Relaxed surfaces of AgCd2AlS4 (Pmn21)

Miller indices refer to the conventional cell with roughly a = 8.1 Å, b = 6.9 Å, c = 6.6 Å. A slab's termination, or an adsorbate's site, needn't be the most stable one. Unless it was free, the lattice is the bulk crystal's, which may come from another functional.

A (110) slab (4 Ag, 4 Al, 8 Cd and 16 S atoms), relaxed in r2SCAN+rVV10:
32
Lattice="6.5999 0 0 0 10.6315 0 0 0 23.9256" pbc="T T F"
S 0.762 10.16 7.231
S 4.126 7.232 7.655
Ag 3.033 9.434 7.81
Cd 6.363 8.112 8.097
S 0.735 2.939 8.419
Al 0.09 0.839 8.89
S 4.394 0.773 8.865
Cd 3.108 2.874 9.004
S 1.133 6.653 9.637
Al 3.386 6.727 9.682
Cd 0.035 4.485 10.286
S 4.112 4.675 10.354
S 0.798 0.079 10.928
Cd 3.342 10.493 11.005
S 4.129 8.123 11.314
Ag 0.077 8.279 11.288
Ag 3.377 3.693 12.638
S 0.829 3.849 12.611
Cd 0.042 1.479 12.92
S 4.098 1.261 12.997
S 0.812 7.297 13.572
Cd 3.335 7.487 13.64
Al 0.086 5.245 14.244
S 4.433 5.319 14.289
Cd 6.408 9.098 14.922
Al 3.39 0.501 15.035
S 1.094 0.567 15.06
S 4.035 9.033 15.506
Cd 3.063 3.86 15.829
Ag 6.333 2.538 16.116
S 0.826 4.74 16.27
S 4.062 1.812 16.695

A (010) slab (4 Ag, 4 Al, 8 Cd and 16 S atoms), relaxed in r2SCAN+rVV10:
32
Lattice="6.5999 0 0 0 8.115 0 0 0 25.7224" pbc="T T F"
S 3.982 2.192 7.023
S 3.982 5.923 7.023
Cd 6.241 2.037 7.846
Cd 6.241 6.078 7.846
S 1.082 4.057 8.06
Al 3.361 4.057 8.079
Ag 3.439 0 8.183
S 0.874 0 8.601
S 4.1 4.057 10.262
Ag 0.057 4.057 10.426
S 4.442 0 10.628
Al 0.095 0 10.728
Cd 3.353 2.051 11.599
Cd 3.353 6.064 11.599
S 0.812 1.907 11.686
S 0.812 6.208 11.686
S 4.112 2.15 14.036
S 4.112 5.965 14.036
Cd 0.053 2.006 14.124
Cd 0.053 6.109 14.124
Al 3.395 4.057 14.995
S 1.142 4.057 15.094
Ag 3.356 0 15.296
S 0.8 0 15.461
S 4.173 4.057 17.121
Ag 0.139 4.057 17.539
Al 0.061 0 17.643
S 4.382 0 17.662
Cd 2.941 2.021 17.876
Cd 2.941 6.094 17.876
S 0.682 1.866 18.699
S 0.682 6.249 18.699

A (120) slab (8 Ag, 8 Al, 16 Cd and 32 S atoms), relaxed in r2SCAN+rVV10:
64
Lattice="6.5999 0 0 0 17.6235 0 0 0 28.0078" pbc="T T F"
S 4.113 4.32 7.127
S 0.734 7.245 7.526
Cd 6.351 5.02 7.785
Ag 2.977 6.343 7.88
S 4.038 0.922 8.617
S 1.14 3.125 8.747
Al 3.418 3.05 8.822
Cd 6.306 1.211 9.384
S 4.383 7.947 9.467
Al 0.08 7.976 9.514
S 0.738 10.113 9.762
S 4.026 14.578 10.243
Cd 3.121 9.897 10.286
Ag 3.452 17.036 10.566
S 4.138 3.968 10.814
Ag 0.103 4.09 10.899
S 0.895 17.27 10.948
Cd 6.261 15.113 11.001
Cd 3.343 6.33 11.142
S 0.795 6.572 11.174
Cd 0.017 11.068 11.981
S 1.09 13.355 12.047
Al 3.34 13.482 12.039
S 4.095 11.322 12.051
S 4.436 0.446 12.769
Al 0.087 0.512 12.881
Cd 3.35 2.716 12.853
S 0.806 2.644 12.958
S 4.092 7.218 13.44
Cd 0.035 7.364 13.456
Ag 3.338 9.638 13.873
S 0.79 9.724 13.988
S 4.09 14.313 14.019
Ag 0.038 14.399 14.135
Cd 3.335 16.673 14.552
S 0.792 16.819 14.568
S 4.106 3.769 15.05
Al 3.387 5.901 15.126
Cd 0.05 3.697 15.155
S 1.136 5.968 15.239
Al 0.04 10.555 15.968
S 4.39 10.682 15.96
S 0.795 12.715 15.957
Cd 3.317 12.969 16.027
S 4.095 17.465 16.833
Cd 0.043 0.083 16.866
Cd 2.961 8.924 17.007
Ag 3.403 2.324 17.109
S 4.195 6.767 17.06
S 0.838 2.445 17.193
Ag 0.152 7.001 17.442
Cd 6.421 14.14 17.722
S 0.726 9.459 17.765
S 4.038 13.924 18.246
S 1.083 16.09 18.541
Al 3.38 16.061 18.494
Cd 3.006 5.202 18.624
Al 0.118 3.363 19.186
S 4.44 3.289 19.261
S 0.738 5.492 19.391
Ag 6.277 0.071 20.128
Cd 3.051 1.394 20.222
S 4.034 16.792 20.482
S 0.813 2.094 20.881

A (230) slab (12 Ag, 12 Al, 24 Cd and 48 S atoms), relaxed in r2SCAN+rVV10 with the first 50 atoms held:
96
Lattice="6.5999 0 0 0 27.9531 0 0 0 28.2715" pbc="T T F"
S 4.051 11.249 11.128
Cd 6.579 11.095 11.211
Al 0.012 18.107 11.205
S 4.361 18.123 11.234
S 0.751 20.238 11.162
Cd 6.579 25.112 11.188
Ag 3.306 27.418 11.194
S 4.051 24.962 11.277
S 0.767 27.506 11.35
S 4.067 14.424 12.934
S 0.751 16.968 13.007
S 1.061 23.807 13.05
Cd 3.279 2.881 13.073
Ag 0.006 14.511 13.09
Cd 3.279 16.818 13.096
S 4.051 21.692 13.122
Al 3.312 23.823 13.078
Al 0.012 0.597 13.199
S 4.361 0.613 13.228
S 0.751 2.727 13.156
Cd 6.579 7.602 13.182
Ag 3.306 9.908 13.188
Cd 6.579 21.538 13.205
S 4.051 7.451 13.271
S 0.767 9.996 13.343
S 4.067 24.866 14.928
S 1.061 6.296 15.044
S 0.751 27.411 15.001
S 4.051 4.182 15.116
Al 3.312 6.312 15.072
S 0.751 13.17 15.15
Cd 3.279 13.324 15.067
Ag 0.006 24.954 15.084
Cd 3.279 27.261 15.09
Cd 6.579 4.028 15.199
Al 0.012 11.04 15.193
S 4.361 11.056 15.222
Cd 6.579 18.045 15.176
Ag 3.306 20.351 15.182
S 4.051 17.894 15.265
S 0.767 20.439 15.337
S 4.067 7.356 16.922
S 0.751 9.901 16.994
S 1.061 16.739 17.038
Ag 0.006 7.444 17.078
Cd 3.279 9.75 17.084
S 4.051 14.625 17.11
Al 3.312 16.755 17.066
S 0.751 23.613 17.144
Cd 3.279 23.767 17.061
S 4.035 3.815 7.168
S 0.672 6.781 7.266
Cd 6.261 4.611 7.738
Ag 2.909 5.911 7.717
S 1.056 2.876 8.949
S 3.924 0.631 9.022
Al 3.333 2.778 9.012
S 0.636 9.871 9.097
S 4.323 7.602 9.166
Al 0.015 7.709 9.169
S 4.035 14.337 9.158
S 0.672 17.201 9.29
Cd 3.009 9.628 9.584
Cd 6.209 1.023 9.675
Cd 6.31 15.004 9.745
Ag 2.964 16.47 9.765
S 4.066 3.897 10.9
Ag 0.032 4.046 11.013
S 0.746 6.543 10.999
Al 3.32 13.397 11.031
Cd 3.296 6.291 11.104
S 1.064 13.354 11.063
Cd 3.102 20.156 11.523
Cd 6.402 14.706 16.748
Cd 6.596 0.618 17.167
Al 0.02 21.465 17.24
S 4.364 21.509 17.208
S 4.046 0.366 17.272
Ag 3.332 2.863 17.259
S 0.766 3.012 17.372
Ag 6.264 18.392 18.506
Cd 3.01 19.858 18.526
Cd 2.909 5.886 18.597
Cd 6.309 25.234 18.688
S 3.972 17.662 18.982
S 0.735 20.526 19.114
Al 3.315 27.153 19.102
S 1.023 27.26 19.106
S 0.625 6.278 19.249
S 3.936 24.992 19.174
S 4.356 4.033 19.323
Al 0.034 4.132 19.26
Cd 2.961 2.298 20.534
Ag 6.209 0.998 20.554
S 3.972 0.128 21.006
S 0.735 3.094 21.104
